Relaxed structures: R-3 CaPdF6(01-12) on P63/mmc MoSe2(0001)

2 cells of CaPdF6(01-12) on 6 of MoSe2(0001), with [01-1-1] along [1-100]; the film is strained by +0.5% and −1.8% in the plane and +0.7% along its normal. The learned potential PET-MAD placed the film on the substrate, for up to three pairs of terminations. DFT then relaxed up to 6 Å on each side of the interface, with the rest of the substrate held and the rest of the film rigid, and the same atoms of each slab alone.

The interface (10 Ca, 60 F, 24 Mo, 10 Pd and 48 Se atoms), relaxed in r2SCAN+rVV10:
152
Lattice="0 5.733 0 -9.9299 0 0 0 0 57.6" pbc="T T F"
Se -8.27 0.955 6.887
Se -4.96 0.955 6.887
Se -1.65 0.955 6.887
Se -9.925 3.822 6.887
Se -6.615 3.822 6.887
Se -3.305 3.822 6.887
Mo -9.927 1.91 8.542
Mo -6.617 1.91 8.542
Mo -3.307 1.91 8.542
Mo -8.272 4.777 8.542
Mo -4.962 4.777 8.542
Mo -1.652 4.777 8.542
Se -8.273 0.954 10.19
Se -4.963 0.954 10.19
Se -1.653 0.954 10.19
Se -9.928 3.821 10.19
Se -6.617 3.821 10.19
Se -3.308 3.821 10.19
Se -6.62 1.911 13.475
Se -3.31 1.911 13.475
Se 0 1.911 13.475
Se -8.275 4.777 13.475
Se -4.965 4.777 13.475
Se -1.655 4.777 13.475
Mo -8.275 0.956 15.135
Mo -4.965 0.956 15.135
Mo -1.655 0.956 15.135
Mo -6.62 3.822 15.135
Mo -3.31 3.822 15.135
Mo 0 3.822 15.135
Se -6.62 1.911 16.794
Se -3.31 1.911 16.794
Se 0 1.911 16.794
Se -8.275 4.777 16.794
Se -4.965 4.777 16.794
Se -1.655 4.777 16.794
Se -8.275 0.956 20.038
Se -4.965 0.956 20.038
Se -1.655 0.956 20.038
Se -6.62 3.822 20.038
Se -3.31 3.822 20.038
Se 0 3.822 20.038
Mo -6.62 1.911 21.698
Mo -3.31 1.911 21.698
Mo 0 1.911 21.698
Mo -8.275 4.777 21.698
Mo -4.965 4.777 21.698
Mo -1.655 4.777 21.698
Se -8.275 0.956 23.357
Se -4.965 0.956 23.357
Se -1.655 0.956 23.357
Se -6.62 3.822 23.357
Se -3.31 3.822 23.357
Se 0 3.822 23.357
Se -9.903 1.918 26.587
Se -6.59 1.908 26.576
Se -3.276 1.912 26.587
Se -8.248 4.786 26.578
Se -4.931 4.785 26.571
Se -1.623 4.79 26.581
Mo -8.244 0.963 28.236
Mo -4.936 0.958 28.237
Mo -1.621 0.961 28.246
Mo -9.901 3.832 28.235
Mo -6.584 3.821 28.218
Mo -3.278 3.83 28.226
Se -9.894 1.927 29.899
Se -6.589 1.92 29.891
Se -3.281 1.923 29.892
Se -8.229 4.778 29.876
Se -4.936 4.774 29.876
Se -1.628 4.78 29.895
F -9.508 5.596 32.19
F -4.604 0.813 32.345
F -6.221 4.115 32.858
F -1.955 0.853 32.987
F -7.064 0.962 33.336
F -1.3 3.921 33.336
Pd -0.525 5.621 33.824
Pd -5.498 5.683 33.791
Ca -3.062 2.579 33.877
Ca -7.838 2.943 34.006
F -3.936 4.632 34.187
F -9.677 1.595 34.259
F -9.024 4.678 34.665
F -4.839 1.486 34.754
F -6.335 4.883 35.362
F -1.437 5.531 35.538
F -2.21 2.458 35.928
F -7.118 2.315 35.969
F -8.648 0.372 37.034
F -3.714 0.387 37.036
F -9.541 2.989 36.954
F -4.58 3.021 36.975
Pd -8.008 2.07 37.636
Pd -3.044 2.084 37.624
Ca -0.584 4.948 37.57
Ca -5.555 4.951 37.588
F -7.35 3.764 38.232
F -2.385 3.764 38.232
F -6.474 1.159 38.281
F -1.509 1.159 38.281
F -8.834 1.771 39.316
F -3.869 1.771 39.316
F -9.673 4.644 39.705
F -4.708 4.644 39.705
F -7.07 5.25 40.743
F -2.105 5.25 40.743
F -6.194 2.65 40.79
F -1.23 2.65 40.79
Ca -8.014 1.465 41.403
Ca -3.049 1.465 41.403
Pd -5.53 4.333 41.404
Pd -0.565 4.333 41.404
F -9.833 0.284 42.02
F -4.868 0.284 42.02
F -8.957 3.413 42.069
F -3.992 3.413 42.069
F -6.351 4.025 43.104
F -1.386 4.025 43.104
F -7.191 1.164 43.493
F -2.226 1.164 43.493
F -9.552 1.771 44.532
F -4.588 1.771 44.532
F -8.677 4.903 44.578
F -3.712 4.903 44.578
Pd -8.012 0.854 45.192
Pd -3.047 0.854 45.192
Ca -5.531 3.719 45.191
Ca -0.566 3.719 45.191
F -7.356 2.539 45.814
F -2.391 2.539 45.814
F -6.482 5.659 45.868
F -1.517 5.659 45.868
F -8.886 0.549 46.866
F -3.921 0.549 46.866
F -9.731 3.451 47.312
F -4.766 3.451 47.312
F -6.264 1.397 48.38
F -1.299 1.397 48.38
F -7.146 4.026 48.413
F -2.181 4.026 48.413
Ca -8.129 0.242 48.905
Ca -3.164 0.242 48.905
Pd -5.605 3.074 49.029
Pd -0.64 3.074 49.029
F -9.023 2.133 49.651
F -4.058 2.133 49.651
F -9.895 4.762 49.674
F -4.93 4.762 49.674
F -6.452 2.705 50.663
F -1.487 2.705 50.663

The strained slab of R-3 CaPdF6(01-12) alone (10 Ca, 60 F and 10 Pd atoms), relaxed in r2SCAN+rVV10:
80
Lattice="0 5.733 0 -9.9299 0 0 0 0 32" pbc="T T F"
F -9.263 5.528 6.762
F -4.241 0.661 6.99
F -5.709 3.961 7.562
F -1.65 0.849 7.675
F -6.745 0.796 7.845
F -1.098 3.884 7.932
Ca -2.859 2.553 8.429
Pd -0.23 5.537 8.409
Pd -5.179 5.607 8.434
Ca -7.505 2.803 8.514
F -9.303 1.464 8.86
F -3.621 4.649 8.993
F -8.74 4.506 9.169
F -4.689 1.495 9.324
F -6.102 4.874 9.978
F -1.128 5.48 10.134
F -2.111 2.403 10.538
F -7.002 2.295 10.581
F -8.52 0.329 11.642
F -3.597 0.348 11.635
F -9.438 2.936 11.582
F -4.475 2.968 11.601
Pd -7.896 2.028 12.244
Pd -2.932 2.04 12.234
Ca -5.437 4.908 12.207
Ca -0.46 4.904 12.188
F -7.238 3.72 12.841
F -2.273 3.72 12.841
F -6.362 1.115 12.891
F -1.397 1.115 12.891
F -8.722 1.727 13.925
F -3.757 1.727 13.925
F -9.561 4.6 14.314
F -4.596 4.6 14.314
F -6.082 2.606 15.4
F -1.117 2.606 15.4
F -6.958 5.207 15.353
F -1.993 5.207 15.353
Ca -7.901 1.421 16.013
Ca -2.936 1.421 16.013
Pd -5.418 4.289 16.014
Pd -0.453 4.289 16.014
F -9.72 0.241 16.63
F -4.755 0.241 16.63
F -8.845 3.369 16.679
F -3.88 3.369 16.679
F -6.239 3.981 17.713
F -1.274 3.981 17.713
F -7.079 1.121 18.102
F -2.114 1.121 18.102
F -9.44 1.727 19.141
F -4.475 1.727 19.141
F -8.565 4.86 19.188
F -3.6 4.86 19.188
Pd -7.9 0.81 19.802
Pd -2.935 0.81 19.802
Ca -5.419 3.675 19.801
Ca -0.454 3.675 19.801
F -7.243 2.495 20.424
F -2.279 2.495 20.424
F -6.37 5.615 20.478
F -1.405 5.615 20.478
F -8.774 0.505 21.476
F -3.809 0.505 21.476
F -9.619 3.408 21.922
F -4.654 3.408 21.922
F -6.152 1.353 22.99
F -1.187 1.353 22.99
F -7.034 3.982 23.023
F -2.069 3.982 23.023
Ca -8.017 0.198 23.515
Ca -3.052 0.198 23.515
Pd -5.492 3.03 23.639
Pd -0.527 3.03 23.639
F -8.911 2.09 24.261
F -3.946 2.09 24.261
F -9.783 4.718 24.284
F -4.818 4.718 24.284
F -6.34 2.661 25.273
F -1.375 2.661 25.273
